Relaxed surfaces of Ba3In (Pnma)

Miller indices refer to the conventional cell with roughly a = 8.8 Å, b = 11.5 Å, c = 7.7 Å. A slab's termination, or an adsorbate's site, needn't be the most stable one. Unless it was free, the lattice is the bulk crystal's, which may come from another functional.

A (010) slab (12 Ba and 4 In atoms, net moment 4.6 μB), relaxed in r2SCAN:
16
Lattice="7.9491 0 0 0 9.0781 0 0 0 26.0804" pbc="T T F"
Ba 6.462 2.951 8.051
Ba 5.461 7.49 8.051
Ba 2.878 4.257 9.893
Ba 1.096 8.796 9.893
In 4.407 0.987 10.194
In 7.517 5.526 10.194
Ba 6.498 2.945 12.37
Ba 5.426 7.484 12.37
Ba 2.523 1.594 13.711
Ba 1.451 6.133 13.711
In 0.432 3.552 15.886
In 3.542 8.091 15.886
Ba 6.853 0.282 16.187
Ba 5.071 4.821 16.187
Ba 2.488 1.588 18.029
Ba 1.487 6.127 18.029

A (001) slab (24 Ba and 8 In atoms, net moment 7.8 μB), relaxed in r2SCAN:
32
Lattice="9.0781 0 0 0 11.7482 0 0 0 30.5446" pbc="T T F"
Ba 1.232 0.339 7.906
Ba 1.232 5.535 7.906
Ba 4.434 8.811 8.802
In 8.516 2.937 9.472
In 1.001 8.811 9.551
Ba 4.922 2.937 10.14
Ba 7.556 6.514 10.737
Ba 7.556 11.108 10.737
Ba 2.835 6.518 11.892
Ba 2.835 11.104 11.892
Ba 0.373 2.937 12.732
In 5.488 8.811 12.667
In 3.67 2.937 13.669
Ba 8.738 8.811 14.402
Ba 6.153 0.663 14.574
Ba 6.153 5.211 14.574
Ba 1.614 0.663 15.971
Ba 1.614 5.211 15.971
Ba 4.199 8.811 16.143
In 8.209 2.937 16.875
Ba 4.912 2.937 17.813
In 0.949 8.811 17.877
Ba 7.374 6.518 18.652
Ba 7.374 11.104 18.652
Ba 3.017 6.514 19.807
Ba 3.017 11.108 19.807
Ba 0.383 2.937 20.405
In 5.54 8.811 20.994
In 3.977 2.937 21.073
Ba 8.973 8.811 21.742
Ba 5.771 0.339 22.638
Ba 5.771 5.535 22.638
